Relaxed structures: R-3m RbSmO2(10-11) on Fd-3m Si(111)

4 cells of RbSmO2(10-11) on 7 of Si(111), with [01-1-1] along [1-21]; the film is strained by −1.4% and −3.7% in the plane and +1.3% along its normal. The learned potential PET-MAD placed the film on the substrate, for up to three pairs of terminations. DFT then relaxed up to 6 Å on each side of the interface, with the rest of the substrate held and the rest of the film rigid, and the same atoms of each slab alone.

The interface (7 H, 48 O, 24 Rb, 112 Si and 24 Sm atoms), relaxed in r2SCAN+rVV10:
215
Lattice="0 6.6516 0 -13.441 -3.3258 0 0 0 60.48" pbc="T T F"
H -13.43 -3.32 7.854
H -11.509 0.006 7.854
H -7.669 0.006 7.854
H -3.829 0.006 7.854
H -9.589 3.332 7.854
H -5.749 3.332 7.854
H -1.909 3.332 7.854
Si -13.432 -3.322 9.347
Si -11.512 0.004 9.347
Si -7.672 0.004 9.347
Si -3.832 0.004 9.347
Si -9.592 3.33 9.347
Si -5.752 3.33 9.347
Si -1.911 3.33 9.347
Si -11.513 -2.215 10.104
Si -13.433 1.111 10.104
Si -9.593 1.111 10.104
Si -5.753 1.111 10.104
Si -1.913 1.111 10.104
Si -7.673 4.437 10.104
Si -3.833 4.437 10.104
Si -11.512 -2.214 12.453
Si -13.432 1.112 12.453
Si -9.591 1.112 12.453
Si -5.751 1.112 12.453
Si -1.911 1.112 12.453
Si -7.671 4.438 12.453
Si -3.831 4.438 12.453
Si -13.431 -1.106 13.232
Si -9.591 -1.106 13.232
Si -5.751 -1.106 13.232
Si -11.511 2.22 13.232
Si -7.671 2.22 13.232
Si -3.831 2.22 13.232
Si -1.911 5.546 13.232
Si -9.601 -1.109 15.579
Si -5.76 -1.109 15.579
Si -11.521 2.217 15.579
Si -7.681 2.217 15.579
Si -3.84 2.217 15.579
Si 0 2.217 15.579
Si -1.92 5.543 15.579
Si -11.521 0 16.363
Si -7.681 0 16.363
Si -3.84 0 16.363
Si 0 0 16.363
Si -9.601 3.326 16.363
Si -5.76 3.326 16.363
Si -1.92 3.326 16.363
Si -11.521 0 18.714
Si -7.681 0 18.714
Si -3.84 0 18.714
Si 0 0 18.714
Si -9.601 3.326 18.714
Si -5.76 3.326 18.714
Si -1.92 3.326 18.714
Si -11.521 -2.217 19.498
Si -9.601 1.109 19.498
Si -5.76 1.109 19.498
Si -1.92 1.109 19.498
Si -7.681 4.434 19.498
Si -3.84 4.434 19.498
Si 0 4.434 19.498
Si -11.521 -2.217 21.85
Si -9.601 1.109 21.85
Si -5.76 1.109 21.85
Si -1.92 1.109 21.85
Si -7.681 4.434 21.85
Si -3.84 4.434 21.85
Si 0 4.434 21.85
Si -9.601 -1.109 22.634
Si -5.76 -1.109 22.634
Si -11.521 2.217 22.634
Si -7.681 2.217 22.634
Si -3.84 2.217 22.634
Si 0 2.217 22.634
Si -1.92 5.543 22.634
Si -9.601 -1.109 24.986
Si -5.76 -1.109 24.986
Si -11.521 2.217 24.986
Si -7.681 2.217 24.986
Si -3.84 2.217 24.986
Si 0 2.217 24.986
Si -1.92 5.543 24.986
Si -11.521 0 25.77
Si -7.681 0 25.77
Si -3.84 0 25.77
Si 0 0 25.77
Si -9.601 3.326 25.77
Si -5.76 3.326 25.77
Si -1.92 3.326 25.77
Si -11.534 -0.008 28.144
Si -7.721 0.013 28.087
Si -3.839 0.02 28.128
Si -13.437 3.264 28.132
Si -9.624 3.296 28.118
Si -5.76 3.338 28.108
Si -1.909 3.346 28.153
Si -5.798 1.111 28.836
Si -7.703 4.447 28.797
Si -11.54 -2.236 28.886
Si -1.889 1.116 28.879
Si -3.857 4.448 28.942
Si -13.428 1.064 29.04
Si -9.615 1.09 28.961
Si -7.707 4.477 31.107
Si -11.518 -2.332 31.23
Si -1.84 1.11 31.232
Si -5.875 1.208 31.171
Si -9.571 1.168 31.331
Si -3.86 2.274 31.345
Si -3.869 4.608 31.325
Si -13.402 1.091 31.456
Si -9.63 -1.178 32.001
Si -5.925 -0.97 32.013
Si -13.33 -1.227 32.218
Si -7.615 2.414 32.155
Si -1.907 5.63 32.181
Si -11.475 2.202 32.317
O -9.626 -1.486 33.677
O -6.238 -0.881 33.668
O -13.274 -1.589 33.897
Rb -2.381 3.135 33.925
Rb -8.944 0.891 34.381
O -3.201 0.907 34.845
Sm -7.704 4.433 34.927
Sm -11.261 -2.658 34.954
Sm -1.229 -0.001 35.053
Sm -4.442 -0.821 35.165
O -12.655 2.56 36.001
O -9.326 3.155 35.952
O -2.502 4.967 36.003
O -5.815 4.044 36.068
Rb -0.243 3.349 36.374
Rb -6.882 1.589 36.667
Rb -3.646 2.496 36.839
Rb -10.597 0.857 36.873
O -8.101 -0.947 36.957
O -11.449 -1.678 37.121
O -4.788 -0.036 37.294
O -1.378 0.869 37.331
Sm -9.482 4.156 38.107
Sm -12.856 3.378 38.164
Sm -6.129 4.957 38.168
Sm -2.731 5.823 38.199
O -10.822 2.493 39.016
O -7.509 3.275 38.992
O -0.735 4.958 39.002
O -4.141 4.154 39.054
Rb -11.963 -0.014 39.716
Rb -8.602 0.817 39.716
Rb -5.242 1.649 39.716
Rb -1.882 2.48 39.716
O -13.047 -2.499 40.419
O -9.687 -1.668 40.419
O -6.327 -0.837 40.419
O -2.966 -0.005 40.419
Sm -11.063 3.29 41.264
Sm -7.702 4.122 41.264
Sm -4.342 4.953 41.264
Sm -0.982 5.785 41.264
O -12.438 1.598 42.108
O -9.078 2.429 42.108
O -5.717 3.261 42.108
O -2.357 4.092 42.108
Rb -10.159 -0.057 42.812
Rb -6.799 0.774 42.812
Rb -3.438 1.606 42.812
Rb -0.078 2.437 42.812
O -11.244 -2.542 43.515
O -7.883 -1.711 43.515
O -4.523 -0.879 43.515
O -1.163 -0.048 43.515
Sm -12.619 2.416 44.359
Sm -9.259 3.247 44.359
Sm -5.899 4.079 44.359
Sm -2.538 4.91 44.359
O -10.634 1.555 45.204
O -7.274 2.386 45.204
O -3.914 3.217 45.204
O -0.553 4.049 45.204
Rb -11.715 -0.932 45.908
Rb -8.355 -0.1 45.908
Rb -4.995 0.731 45.908
Rb -1.635 1.563 45.908
O -12.824 3.182 46.483
O -9.465 4.013 46.49
O -6.103 4.845 46.483
O -2.744 5.676 46.49
Sm -10.855 2.403 47.325
Sm -7.477 3.239 47.329
Sm -4.135 4.066 47.325
Sm -0.756 4.902 47.329
O -12.213 0.728 48.203
O -8.852 1.582 48.17
O -5.492 2.391 48.203
O -2.132 3.245 48.17
Rb -9.93 -0.96 49.081
Rb -3.209 0.703 49.081
Rb -13.271 -1.8 49.182
Rb -6.55 -0.137 49.182
O -11.076 3.186 49.449
O -4.355 4.848 49.449
O -7.672 4.047 49.455
O -0.952 5.71 49.455
Sm -9.06 2.378 50.184
Sm -2.339 4.041 50.184
Sm -12.388 1.451 50.268
Sm -5.667 3.114 50.268
O -10.422 0.919 51.142
O -3.701 2.582 51.142
O -7.188 1.768 51.187
O -0.467 3.431 51.187
Rb -8.517 0.172 52.868
Rb -1.797 1.835 52.868

The strained slab of R-3m RbSmO2(10-11) alone (48 O, 24 Rb and 24 Sm atoms), relaxed in r2SCAN+rVV10:
96
Lattice="0 6.6516 0 -13.441 -3.3258 0 0 0 33.6" pbc="T T F"
Rb -8.684 1.192 7.069
Rb -1.963 2.851 7.065
O -13.384 -1.65 8.327
O -9.865 -0.844 8.264
O -6.663 0.014 8.328
O -3.144 0.817 8.263
Sm -11.381 -2.264 9.152
Sm -7.971 -1.584 9.226
Sm -4.661 -0.601 9.152
Sm -1.25 0.078 9.226
O -9.362 3.342 9.947
O -2.641 5.005 9.948
O -12.653 2.567 9.992
O -5.933 4.23 9.992
Rb -10.481 0.922 10.443
Rb -3.76 2.585 10.441
Rb -7.089 1.745 10.515
Rb -0.368 3.407 10.514
O -11.543 -1.587 11.307
O -8.188 -0.793 11.324
O -4.822 0.076 11.307
O -1.467 0.87 11.323
Sm -12.888 3.326 12.192
Sm -9.545 4.147 12.188
Sm -6.167 4.989 12.192
Sm -2.825 5.809 12.188
O -10.899 2.475 13.042
O -7.542 3.313 13.031
O -4.178 4.137 13.042
O -0.822 4.976 13.031
Rb -12.018 -0.015 13.714
Rb -8.658 0.817 13.714
Rb -5.298 1.648 13.714
Rb -1.938 2.48 13.714
O -13.103 -2.5 14.417
O -9.743 -1.668 14.417
O -6.382 -0.837 14.417
O -3.022 -0.005 14.417
Sm -11.118 3.29 15.261
Sm -7.758 4.121 15.261
Sm -4.398 4.953 15.261
Sm -1.038 5.784 15.261
O -12.494 1.597 16.106
O -9.133 2.428 16.106
O -5.773 3.26 16.106
O -2.413 4.091 16.106
Rb -10.214 -0.058 16.81
Rb -6.854 0.774 16.81
Rb -3.494 1.605 16.81
Rb -0.134 2.437 16.81
O -11.299 -2.543 17.513
O -7.939 -1.712 17.513
O -4.579 -0.88 17.513
O -1.218 -0.049 17.513
Sm -12.675 2.415 18.357
Sm -9.315 3.247 18.357
Sm -5.954 4.078 18.357
Sm -2.594 4.91 18.357
O -10.69 1.554 19.202
O -7.33 2.385 19.202
O -3.969 3.217 19.202
O -0.609 4.048 19.202
Rb -11.771 -0.932 19.906
Rb -8.411 -0.101 19.906
Rb -5.051 0.731 19.906
Rb -1.69 1.562 19.906
O -12.88 3.181 20.481
O -9.521 4.012 20.488
O -6.159 4.844 20.481
O -2.8 5.675 20.488
Sm -10.911 2.402 21.322
Sm -7.532 3.238 21.327
Sm -4.191 4.065 21.322
Sm -0.812 4.901 21.327
O -12.268 0.727 22.201
O -8.908 1.582 22.168
O -5.548 2.39 22.201
O -2.187 3.245 22.168
Rb -9.986 -0.961 23.078
Rb -3.265 0.702 23.078
Rb -13.326 -1.801 23.179
Rb -6.606 -0.138 23.179
O -11.131 3.185 23.447
O -4.411 4.848 23.447
O -7.728 4.046 23.453
O -1.007 5.709 23.453
Sm -9.115 2.378 24.182
Sm -2.395 4.041 24.182
Sm -12.444 1.45 24.266
Sm -5.723 3.113 24.266
O -10.477 0.918 25.14
O -3.757 2.581 25.14
O -7.243 1.767 25.185
O -0.523 3.43 25.185
Rb -8.573 0.172 26.866
Rb -1.852 1.835 26.866
